Relaxed structures from a DFT study of these cases:
- an O vacancy near the interface of amorphous Al2O3 on amorphous InGaZn4O7
- an O vacancy with added F near the interface of amorphous Al2O3 on amorphous InGaZn4O7

They can include metastable forms and reference structures, such as a clean host or a free molecule. Learned potentials proposed many of the starting structures, and made any amorphous part.

A periodic cell (Al52FGa11In11O154Zn44, net moment 1 μB), relaxed in r2SCAN:
273
Lattice="11 0 0 0 11 0 0 0 25.5228" pbc="T T T"
Al 3.605 1.339 0.046
Zn 3.55 4.38 0.048
Zn 0.541 1.318 0.217
O 5.497 3.875 0.164
O 8.548 7.746 0.174
Al 10.662 4.566 0.34
Zn 2.23 6.957 0.38
Zn 10.5 7.889 0.434
Zn 5.069 8.621 0.382
Ga 6.625 0.485 0.51
O 6.989 9.716 0.589
In 7.535 5.8 0.668
O 3.188 8.832 0.787
Zn 8.61 2.272 1.424
O 2.972 5.584 1.441
O 5.984 7.19 1.426
O 3.949 1.85 1.704
O 10.412 1.525 1.841
O 7.732 3.943 2.043
O 6.863 1.341 2.122
O 10.831 4.453 2.132
O 0.864 7.587 2.079
In 7.735 8.438 2.133
In 5.678 3.162 2.285
Zn 4.451 6.487 2.384
Zn 1.34 5.675 2.588
O 8.624 6.56 2.552
Zn 2.361 8.876 2.634
Zn 10.716 10.877 2.829
O 9.54 9.329 2.999
Ga 3.062 0.931 3.064
O 1.679 10.662 3.052
Zn 0.333 2.757 3.17
O 4.84 4.832 3.329
Zn 10.522 7.674 3.533
In 8.951 4.768 3.59
O 3.793 7.883 3.622
O 6.971 9.551 3.701
Zn 6.365 0.571 3.842
O 2.157 2.411 3.804
O 4.434 10.941 3.794
O 5.462 2.443 4.437
Zn 5.221 8.983 4.443
O 1.912 5.464 4.463
O 10.196 3.348 4.709
In 3.384 3.845 4.7
Ga 8.678 9.982 4.658
O 10.311 0.13 4.83
Zn 5.711 5.751 4.812
O 0.967 8.399 4.834
O 9.927 6.325 4.995
Zn 2.622 7.273 5.088
O 7.548 5.002 5.211
Zn 1.117 10.37 5.199
O 7.697 0.413 5.386
O 6.354 7.387 5.536
Zn 4.408 0.659 5.642
Ga 8.137 6.846 5.734
In 0.331 4.843 5.785
Zn 9.467 1.593 5.903
O 8.925 8.614 5.911
O 2.55 0.345 6.125
O 4.662 4.658 6.097
In 6.475 3.263 6.177
O 5.019 9.776 6.236
In 10.839 8.068 6.6
O 1.859 3.638 6.672
O 3.301 7.7 6.836
Zn 6.663 10.765 6.922
Zn 1.558 1.698 6.961
O 5.496 1.458 7.101
O 8.24 2.51 7.135
Zn 5.444 8.132 7.241
Zn 3.021 9.654 7.294
O 0.923 9.602 7.415
O 0.497 6.245 7.468
O 10.762 1.542 7.583
F 8.53 6.689 7.614
Zn 4.665 5.12 7.968
O 6.225 4.011 8.24
Zn 2.344 6.842 8.235
O 6.759 9.555 8.424
Zn 9.719 2.92 8.508
Ga 1.999 3.853 8.536
Zn 4.261 1.223 8.571
O 5.592 6.742 8.563
Zn 0.161 10.902 8.611
Zn 6.998 2.302 8.739
O 2.614 2.157 8.92
O 3.886 10.338 8.931
Zn 7.225 5.571 8.957
Zn 10.327 5.714 9.039
O 3.115 5.163 9.147
O 8.82 4.532 9.344
O 0.43 4.018 9.457
In 8.266 8.733 9.578
O 9.629 10.269 9.697
O 2.365 7.751 9.882
O 5.733 1.381 9.972
O 8.576 2.095 10.063
Zn 5.665 10.274 10.053
O 1.211 0.028 10.276
O 10.408 7.206 10.261
Zn 5.472 7.291 10.394
O 7.522 7.04 10.465
In 2.86 9.641 10.674
Ga 8.627 0.455 10.833
In 2.195 1.747 11.001
Ga 8.447 3.717 11.1
Ga 1.062 7.31 11.069
Zn 3.459 5.151 11.208
O 7.347 10.184 11.177
O 6.623 3.959 11.323
O 4.792 8.88 11.255
Ga 5.448 2.514 11.383
Zn 0.454 4.405 11.419
Zn 10.861 10.105 11.448
O 3.751 3.234 11.571
O 3.516 0.334 11.815
Zn 8.996 6.913 11.784
O 9.642 4.951 11.857
O 4.927 6.168 11.957
O 1.7 5.813 12.056
O 1.198 8.856 12.056
O 0.745 2.668 12.194
O 9.75 0.447 12.266
O 9.398 8.645 12.642
Zn 6.464 5.333 12.767
O 8.447 2.669 12.865
Zn 4.73 7.871 12.989
Zn 7.764 9.592 13.026
O 5.683 1.61 13.095
Ga 10.183 2.039 13.182
Al 4.157 0.544 13.412
O 8.001 6.234 13.618
Zn 0.008 8.595 13.69
Zn 9.665 5.289 13.822
O 3.006 7.546 13.879
Zn 4.299 3.309 14.002
Al 1.999 6.087 14.027
Ga 7.11 2.443 14.105
O 6.349 8.334 14.095
Zn 1.6 2.663 14.165
O 2.7 4.436 14.225
O 0.208 6.677 14.228
O 3.241 1.679 14.291
O 6.167 4.085 14.314
O 4.233 9.989 14.327
O 0.222 1.248 14.428
O 10.487 3.712 14.405
O 7.208 10.648 14.58
O 1.234 9.627 14.84
Al 2.857 8.932 14.944
Al 7.565 7.318 14.975
Al 5.79 9.766 15.251
Al 0.36 10.995 15.566
O 7.798 1.898 15.747
O 9.046 7.815 15.842
O 9.702 10.415 15.943
Al 8.123 0.189 15.963
Al 5.878 4.779 16.048
O 4.329 5.7 15.998
O 1.81 6.016 15.986
O 4.581 3.258 16.14
Al 10.748 3.765 16.121
Al 2.955 4.435 16.139
Al 0.173 6.718 16.058
O 6.798 6.379 16.224
O 1.484 3.249 16.253
O 5.326 0.164 16.542
O 10.097 5.413 16.584
O 3.183 8.425 16.591
O 6.384 8.909 16.693
O 7.387 4.155 16.965
Al 9.719 8.966 16.971
O 0.886 0.528 17.076
Al 4.822 1.79 17.084
O 0.324 8.198 17.07
O 9.837 2.853 17.249
Al 3.495 6.491 17.403
Al 1.603 1.993 17.535
Al 7.943 2.527 17.523
Al 8.534 5.368 17.536
O 7.731 0.036 17.713
Al 6.407 7.46 17.791
Al 1.917 8.657 17.832
O 3.275 1.53 17.926
O 3.052 4.724 17.925
Al 6.076 10.256 17.977
O 6.148 2.336 18.188
O 5.011 6.552 18.429
O 7.77 6.603 18.561
O 2.408 7.196 18.623
O 9.458 9.432 18.666
O 2.215 10.038 18.842
O 1.078 2.938 18.924
O 8.759 1.91 19.107
Al 10.179 3.071 19.108
O 9.158 4.578 19.088
O 5.962 8.822 19.067
Al 8.928 0.147 19.242
O 5.083 0.138 19.326
Al 3.323 0.349 19.253
Al 2.495 4.184 19.485
Al 5.726 3.088 19.71
O 6.44 4.684 20.043
O 3.926 3.093 20.095
O 1.116 5.292 20.067
Al 8.168 5.621 20.15
Al 5.176 5.923 20.074
O 0.714 8.411 20.14
Al 9.986 8.503 20.062
O 10.66 0.254 20.258
Al 2.006 6.958 20.333
Al 1.17 10.144 20.421
O 9.323 6.99 20.465
O 3.554 5.568 20.63
Al 5.024 8.636 20.565
O 7.741 10.797 20.552
O 2.434 0.424 20.791
Al 6.094 0.34 20.873
O 10.513 3.028 20.944
O 3.293 8.329 20.977
O 5.895 2.067 21.142
O 5.843 7.15 21.181
Al 0.552 4.361 21.425
O 9.508 9.183 21.645
Al 10.728 1.427 21.671
O 5.282 9.974 21.66
Al 4.245 2.623 21.842
O 2.169 3.755 22.041
O 8.354 5.54 22.021
O 1.816 6.633 22.14
Al 9.014 7.289 22.191
Al 8.389 10.476 22.228
O 0.936 10.063 22.358
O 9.217 1.121 22.522
Al 3.269 5.325 22.509
Al 2.336 0.313 22.585
O 3.95 1.139 22.768
O 4.698 4.075 22.808
Al 2.958 8.061 22.752
O 1.052 1.609 22.933
O 6.819 0.316 22.985
O 10.768 4.808 22.965
O 7.617 7.93 23.006
Al 5.96 7.209 23.082
O 4.197 6.819 23.155
Al 8.934 4.574 23.34
O 10.422 7.486 23.277
O 7.533 3.369 23.394
Al 10.601 9.304 23.377
Al 5.053 10.553 23.388
O 3.241 9.837 23.489
Al 7.882 1.651 23.552
Al 0.805 6.347 23.663
Al 1.629 3.252 23.775
O 8.946 9.94 23.896
Al 6.019 4.205 24
O 2.263 5.079 24.089
O 5.74 8.859 24.097
O 6.519 5.869 24.204
O 1.927 7.853 24.232
Al 7.686 8.877 24.561
O 3.008 2.725 24.757
Al 2.105 9.559 25.018
O 5.032 0.401 25.082
O 0.378 3.144 25.107
O 9.054 4.727 25.121
O 0.282 9.528 25.087
O 7.998 1.459 25.276
O 0.326 6.133 25.429
O 2.162 0.31 25.507

A periodic cell (Al52FGa11In11O154Zn44, charge +1), relaxed in r2SCAN:
273
Lattice="11 0 0 0 11 0 0 0 25.5228" pbc="T T T"
Al 3.607 1.321 0.027
Zn 3.566 4.384 0.05
Zn 0.533 1.319 0.127
O 5.557 3.95 0.153
Al 10.628 4.58 0.322
Zn 2.262 6.887 0.283
O 8.503 7.623 0.263
Zn 5.043 8.593 0.343
Zn 10.497 7.893 0.442
Ga 6.639 0.463 0.505
In 7.343 5.691 0.52
O 6.977 9.684 0.566
O 3.17 8.792 0.767
Zn 8.605 2.296 1.377
O 2.941 5.577 1.44
O 5.954 7.13 1.402
O 3.974 1.821 1.69
O 10.421 1.567 1.783
O 7.754 4.026 1.993
O 6.879 1.358 2.104
O 10.766 4.483 2.133
O 0.791 7.577 2.131
In 7.669 8.421 2.121
In 5.696 3.167 2.285
Zn 4.407 6.484 2.403
Zn 1.311 5.697 2.599
Zn 2.326 8.84 2.579
Zn 10.702 10.893 2.716
O 9.492 9.41 2.828
Ga 3.058 0.909 3.023
O 1.666 10.638 3.018
Zn 0.348 2.714 3.14
O 8.474 6.768 3.184
O 4.797 4.814 3.3
In 9.016 4.682 3.574
Zn 10.444 7.767 3.567
O 3.74 7.886 3.614
O 6.89 9.613 3.624
O 2.158 2.364 3.795
Zn 6.298 0.609 3.852
O 4.361 10.954 3.887
O 5.523 2.478 4.369
O 1.932 5.392 4.448
Zn 5.23 8.911 4.446
Ga 8.652 10.028 4.524
O 10.316 0.123 4.745
O 10.222 3.242 4.688
In 3.401 3.778 4.692
Zn 5.669 5.656 4.831
O 0.88 8.393 4.913
O 10.07 6.14 5.044
O 7.539 4.921 5.11
Ga 8.102 6.847 5.126
Zn 2.543 7.247 5.054
Zn 1.097 10.338 5.067
O 7.714 0.434 5.329
O 6.312 7.342 5.417
O 8.921 8.49 5.498
Zn 4.277 0.488 5.738
In 0.399 4.676 5.791
Zn 9.495 1.531 5.915
O 4.639 4.592 6.105
In 6.499 3.203 6.176
O 5.162 9.699 6.257
O 2.425 10.993 6.323
In 10.664 7.754 6.526
O 1.887 3.459 6.657
O 3.086 7.691 6.809
O 5.408 1.435 6.992
Zn 6.754 10.89 6.953
Zn 1.634 1.505 7.172
O 8.244 2.405 7.168
Zn 5.977 8.182 7.252
Zn 3.449 9.467 7.362
O 0.552 6.031 7.48
O 10.767 1.439 7.593
F 8.667 6.858 7.575
Zn 4.735 5.171 7.956
O 10.494 9.121 7.966
O 6.315 4.073 8.162
Zn 2.298 6.791 8.259
O 7.014 9.595 8.385
Ga 2.058 3.82 8.509
O 5.68 6.78 8.5
Zn 4.368 1.236 8.624
Zn 9.794 2.829 8.584
Zn 10.937 10.837 8.715
Zn 7.122 2.455 8.848
Zn 7.368 5.657 8.834
O 2.67 2.11 8.884
O 4.071 10.327 8.958
O 3.159 5.147 9.099
Zn 10.419 5.633 9.099
In 8.79 8.625 9.14
O 8.869 4.508 9.295
O 0.507 3.909 9.486
O 2.381 7.79 9.848
O 5.81 1.476 9.924
O 9.514 10.364 10.018
Zn 5.873 10.22 10.076
O 1.254 0.003 10.187
O 8.666 2.125 10.156
O 7.688 7.206 10.274
O 10.481 7.16 10.269
Zn 5.682 7.34 10.368
In 2.94 9.652 10.662
In 2.186 1.743 10.978
Ga 8.551 0.537 11.089
Ga 8.485 3.755 11.128
Ga 1.116 7.351 11.083
Zn 3.522 5.17 11.193
O 4.851 8.861 11.225
O 6.654 3.98 11.307
Ga 5.464 2.538 11.379
O 3.751 3.239 11.477
Zn 0.507 4.41 11.462
Zn 10.888 10.179 11.504
O 7.099 10.577 11.53
Zn 8.988 7.005 11.73
O 3.531 0.358 11.796
O 9.684 4.99 11.825
O 5.009 6.193 11.886
O 1.756 5.832 12.038
O 1.228 8.902 12.055
O 0.786 2.669 12.223
O 9.815 0.489 12.422
O 9.392 8.661 12.69
Zn 6.481 5.329 12.776
O 8.458 2.699 12.885
Zn 4.762 7.874 12.958
O 5.658 1.701 13.117
Zn 7.747 9.589 13.056
Ga 10.208 2.103 13.263
Al 4.182 0.555 13.395
O 8.012 6.266 13.581
Zn 0.013 8.628 13.697
Zn 9.696 5.368 13.786
O 3.038 7.561 13.862
Al 2.038 6.102 14.027
Ga 7.127 2.466 14.123
Zn 4.338 3.288 14.051
O 6.348 8.333 14.107
Zn 1.652 2.675 14.168
O 2.74 4.445 14.221
O 0.248 6.701 14.221
O 3.258 1.662 14.304
O 6.198 4.115 14.334
O 4.25 10.001 14.305
O 10.491 3.781 14.388
O 0.232 1.357 14.557
O 7.2 10.659 14.621
O 1.249 9.668 14.828
Al 2.871 8.956 14.92
Al 7.584 7.329 14.963
Al 5.788 9.77 15.256
Al 0.375 0.018 15.59
O 7.809 1.911 15.761
O 9.06 7.825 15.838
Al 8.134 0.2 15.975
O 4.353 5.714 16
O 1.842 6.035 15.983
O 9.716 10.432 15.956
O 4.594 3.266 16.147
Al 10.756 3.772 16.107
Al 2.976 4.446 16.141
Al 5.9 4.797 16.057
Al 0.197 6.727 16.053
O 6.842 6.382 16.228
O 1.498 3.273 16.261
O 5.309 0.164 16.552
O 10.116 5.426 16.585
O 3.192 8.447 16.571
O 6.37 8.908 16.699
O 7.389 4.161 16.983
Al 9.731 8.974 16.966
O 0.902 0.512 17.118
Al 4.823 1.792 17.087
O 0.338 8.215 17.059
O 9.85 2.862 17.244
Al 3.496 6.513 17.385
Al 1.601 2.001 17.53
Al 7.949 2.539 17.53
Al 8.54 5.388 17.519
O 7.727 0.033 17.721
Al 6.416 7.47 17.792
Al 1.931 8.68 17.809
O 3.274 1.546 17.93
O 3.068 4.742 17.924
Al 6.069 10.257 17.969
O 6.149 2.333 18.198
O 5.009 6.575 18.423
O 7.769 6.605 18.569
O 2.404 7.213 18.609
O 9.461 9.431 18.668
O 1.081 2.942 18.929
O 2.225 10.033 18.859
O 8.769 1.908 19.104
Al 10.183 3.075 19.098
O 9.163 4.58 19.08
O 5.976 8.833 19.075
Al 8.923 0.143 19.237
O 5.07 0.134 19.324
Al 3.313 0.363 19.25
Al 2.489 4.186 19.463
Al 5.715 3.089 19.712
O 6.427 4.685 20.047
O 3.909 3.091 20.089
O 1.113 5.29 20.059
Al 8.168 5.617 20.132
Al 5.167 5.928 20.056
Al 9.981 8.505 20.064
O 0.707 8.409 20.157
O 10.662 0.242 20.272
Al 1.992 6.963 20.313
Al 1.173 10.14 20.417
O 9.325 6.988 20.464
Al 5.007 8.648 20.545
O 3.548 5.572 20.625
O 7.744 10.8 20.563
Al 6.088 0.332 20.847
O 2.428 0.434 20.802
O 10.506 3.018 20.952
O 3.28 8.336 20.969
O 5.869 2.053 21.145
O 5.825 7.161 21.169
Al 0.549 4.354 21.411
Al 10.726 1.415 21.675
O 9.498 9.172 21.66
O 5.276 9.976 21.656
Al 4.208 2.6 21.821
O 8.352 5.524 22.002
O 2.156 3.751 22.052
O 1.798 6.627 22.129
Al 9.007 7.273 22.183
Al 8.376 10.458 22.239
O 0.934 10.055 22.376
O 9.227 1.09 22.545
Al 3.252 5.33 22.487
Al 2.328 0.305 22.592
Al 2.936 8.065 22.731
O 3.933 1.139 22.798
O 4.659 4.052 22.786
O 6.818 0.299 23.001
O 1.044 1.603 22.968
O 10.768 4.806 22.959
Al 5.931 7.219 23.035
O 7.615 7.889 23.026
O 4.17 6.824 23.147
Al 8.94 4.55 23.303
O 10.397 7.476 23.292
O 7.528 3.348 23.364
Al 10.587 9.292 23.374
Al 5.053 10.547 23.381
Al 7.878 1.634 23.54
O 3.24 9.828 23.493
Al 0.779 6.345 23.642
Al 1.633 3.265 23.78
Al 6.001 4.172 23.914
O 8.93 9.897 23.923
O 2.266 5.093 24.097
O 6.467 5.841 24.103
O 5.732 8.837 24.082
O 1.895 7.858 24.209
Al 7.683 8.819 24.575
O 3.01 2.736 24.785
Al 2.091 9.547 25.003
O 5.039 0.384 25.086
O 0.376 3.17 25.108
O 9.023 4.725 25.09
O 0.265 9.524 25.102
O 7.998 1.454 25.264
O 0.315 6.139 25.428
O 2.159 0.298 25.509

A periodic cell (Al52FGa11In11O154Zn44, charge +1), relaxed in r2SCAN:
273
Lattice="11 0 0 0 11 0 0 0 25.5228" pbc="T T T"
Al 3.607 1.337 0.038
Zn 3.55 4.406 0.05
Zn 0.543 1.334 0.208
O 5.559 3.976 0.159
Al 10.627 4.589 0.34
O 8.503 7.633 0.277
Zn 2.224 6.946 0.353
Zn 10.496 7.9 0.429
Zn 5.045 8.613 0.365
Ga 6.641 0.483 0.512
In 7.328 5.693 0.519
O 6.983 9.704 0.578
O 3.173 8.817 0.785
Zn 8.603 2.328 1.395
O 2.938 5.593 1.448
O 5.974 7.148 1.426
O 3.961 1.86 1.695
O 10.41 1.6 1.837
O 7.745 4.066 2.026
O 6.879 1.393 2.107
O 0.805 7.599 2.102
In 7.697 8.451 2.132
O 10.753 4.528 2.155
In 5.672 3.186 2.296
Zn 4.404 6.511 2.404
Zn 1.314 5.723 2.617
Zn 2.319 8.894 2.625
Zn 10.746 10.934 2.813
O 9.507 9.452 2.893
Ga 3.048 0.94 3.047
O 1.675 10.687 2.986
Zn 0.346 2.771 3.17
O 4.794 4.842 3.311
O 8.551 6.848 3.256
In 9.001 4.734 3.615
Zn 10.484 7.807 3.569
O 3.741 7.905 3.619
O 6.919 9.617 3.651
Zn 6.321 0.625 3.841
O 2.163 2.428 3.79
O 4.406 10.977 3.821
O 5.494 2.489 4.396
Zn 5.204 8.983 4.425
O 1.915 5.451 4.473
Ga 8.652 10.058 4.57
O 10.237 3.33 4.719
In 3.385 3.836 4.701
O 10.301 0.162 4.81
Zn 5.674 5.714 4.819
O 0.9 8.367 4.867
O 7.517 4.968 5.126
Zn 2.58 7.292 5.104
O 9.986 6.224 5.237
Ga 8.111 6.948 5.17
O 7.684 0.455 5.362
O 6.307 7.387 5.439
Zn 0.985 10.299 5.362
Zn 4.345 0.58 5.685
O 8.914 8.597 5.683
In 0.383 4.795 5.841
Zn 9.477 1.587 5.926
O 4.651 4.633 6.106
O 2.494 0.267 6.174
In 6.491 3.255 6.168
O 5.048 9.759 6.222
In 10.703 7.912 6.64
O 1.884 3.589 6.686
O 3.309 7.696 6.839
Zn 6.666 10.789 6.904
O 5.458 1.467 7.051
Zn 1.592 1.656 7.062
O 8.252 2.507 7.14
Zn 5.499 8.139 7.217
Zn 2.98 9.603 7.337
O 0.805 9.51 7.387
O 0.604 6.167 7.531
O 10.764 1.516 7.594
Zn 4.707 5.135 7.972
F 9.042 7.319 8.017
O 6.262 4.026 8.223
Zn 2.368 6.844 8.262
O 6.764 9.594 8.412
Zn 9.759 2.915 8.532
O 5.675 6.753 8.538
Zn 4.287 1.215 8.575
Ga 2.029 3.862 8.553
Zn 0.142 10.845 8.611
Zn 7.033 2.329 8.754
O 2.63 2.147 8.907
O 3.884 10.333 8.918
Zn 7.252 5.573 9.011
O 3.164 5.155 9.147
Zn 10.378 5.748 9.101
O 8.855 4.559 9.306
O 0.457 3.983 9.473
In 8.272 8.713 9.527
O 9.628 10.246 9.707
O 5.758 1.39 9.949
O 2.432 7.739 9.912
O 8.607 2.101 10.06
Zn 5.692 10.278 10.054
O 1.221 0.007 10.254
O 10.51 7.155 10.395
Zn 5.504 7.302 10.39
O 7.541 7.043 10.493
In 2.887 9.647 10.684
Ga 8.65 0.451 10.834
In 2.188 1.733 10.993
Ga 8.467 3.705 11.109
Ga 1.161 7.302 11.143
Zn 3.501 5.133 11.226
O 4.821 8.887 11.25
O 7.354 10.205 11.185
O 6.64 3.959 11.295
Ga 5.46 2.509 11.377
Zn 0.477 4.409 11.44
O 3.759 3.216 11.534
Zn 10.868 10.062 11.45
O 3.541 0.346 11.797
Zn 9.034 6.932 11.8
O 9.655 4.922 11.855
O 4.961 6.171 11.944
O 1.76 5.78 12.086
O 1.259 8.877 12.086
O 9.798 0.458 12.241
O 0.769 2.666 12.203
O 9.432 8.673 12.652
Zn 6.492 5.33 12.76
O 8.452 2.645 12.857
Zn 4.753 7.869 12.986
Zn 7.778 9.596 13.021
O 5.692 1.614 13.085
Ga 10.199 2.035 13.185
Al 4.173 0.538 13.402
O 8.029 6.238 13.606
Zn 0.032 8.597 13.708
Zn 9.685 5.285 13.82
O 3.032 7.536 13.883
Zn 4.319 3.291 14.025
Al 2.03 6.074 14.047
Ga 7.123 2.434 14.106
O 6.374 8.333 14.086
Zn 1.616 2.647 14.173
O 2.718 4.416 14.24
O 0.231 6.668 14.223
O 3.256 1.663 14.29
O 6.184 4.082 14.307
O 4.251 9.98 14.312
O 0.23 1.242 14.437
O 10.485 3.698 14.403
O 7.218 10.654 14.575
Al 2.875 8.928 14.942
O 1.252 9.624 14.857
Al 7.585 7.315 14.97
Al 5.806 9.762 15.24
Al 0.367 10.988 15.574
O 7.802 1.895 15.75
O 9.068 7.802 15.84
O 9.707 10.406 15.944
Al 8.131 0.186 15.963
Al 5.889 4.775 16.045
O 4.338 5.691 15.996
O 1.826 6.018 15.992
O 4.592 3.248 16.14
Al 10.747 3.748 16.12
Al 2.967 4.421 16.144
Al 0.179 6.712 16.056
O 6.812 6.372 16.213
O 1.485 3.241 16.258
O 5.329 0.156 16.535
O 10.105 5.401 16.578
O 3.197 8.422 16.591
O 6.402 8.905 16.682
O 7.387 4.147 16.971
Al 9.726 8.958 16.973
O 0.879 0.519 17.091
Al 4.823 1.779 17.083
O 0.33 8.194 17.072
O 9.836 2.841 17.253
Al 3.49 6.492 17.388
Al 1.599 1.986 17.538
Al 7.939 2.518 17.529
Al 8.54 5.361 17.528
O 7.732 0.038 17.714
Al 6.41 7.455 17.78
Al 1.924 8.658 17.823
O 3.273 1.523 17.922
O 3.057 4.721 17.924
Al 6.078 10.249 17.963
O 6.144 2.325 18.196
O 5.007 6.556 18.417
O 7.767 6.592 18.554
O 2.403 7.194 18.618
O 9.456 9.43 18.669
O 2.212 10.031 18.849
O 1.075 2.931 18.931
O 8.755 1.905 19.117
Al 10.175 3.063 19.11
O 9.162 4.574 19.087
O 5.963 8.82 19.056
Al 8.925 0.142 19.245
O 5.074 0.123 19.318
Al 3.315 0.347 19.251
Al 2.485 4.179 19.472
Al 5.714 3.085 19.712
O 6.428 4.681 20.047
O 3.908 3.086 20.085
O 1.11 5.282 20.068
Al 8.165 5.616 20.137
Al 5.167 5.925 20.058
Al 9.979 8.507 20.068
O 0.705 8.405 20.154
O 10.66 0.241 20.269
Al 1.993 6.955 20.323
Al 1.172 10.136 20.423
O 9.306 6.997 20.463
Al 5.008 8.646 20.543
O 3.547 5.569 20.625
O 7.741 10.79 20.565
Al 6.087 0.33 20.849
O 2.434 0.423 20.801
O 10.504 3.013 20.955
O 3.281 8.336 20.97
O 5.867 2.05 21.142
O 5.831 7.161 21.164
Al 0.55 4.344 21.422
Al 10.726 1.411 21.681
O 9.503 9.174 21.665
O 5.282 9.972 21.659
Al 4.202 2.603 21.823
O 2.165 3.745 22.049
O 8.364 5.521 22.007
O 1.802 6.63 22.134
Al 9.009 7.272 22.19
Al 8.374 10.455 22.246
O 0.934 10.058 22.372
O 9.225 1.087 22.546
Al 3.255 5.329 22.491
Al 2.328 0.308 22.597
Al 2.941 8.065 22.739
O 3.937 1.137 22.793
O 4.666 4.055 22.781
O 6.818 0.301 23.009
O 1.046 1.61 22.96
O 10.774 4.791 22.972
Al 5.934 7.223 23.036
O 7.618 7.895 23.029
O 4.177 6.824 23.142
Al 8.944 4.548 23.314
O 10.406 7.473 23.291
O 7.529 3.349 23.369
Al 10.591 9.293 23.376
Al 5.052 10.553 23.387
Al 7.883 1.635 23.549
O 3.243 9.83 23.495
Al 0.796 6.344 23.656
Al 1.631 3.264 23.788
Al 6.001 4.175 23.916
O 8.931 9.897 23.928
O 2.263 5.09 24.091
O 6.474 5.845 24.097
O 5.736 8.841 24.097
O 1.909 7.856 24.223
Al 7.678 8.827 24.583
O 3.025 2.748 24.775
Al 2.095 9.558 25.011
O 5.04 0.398 25.095
O 0.388 3.174 25.139
O 9.021 4.723 25.102
O 0.27 9.525 25.095
O 8.005 1.47 25.277
O 0.312 6.141 25.43
O 2.157 0.317 25.49
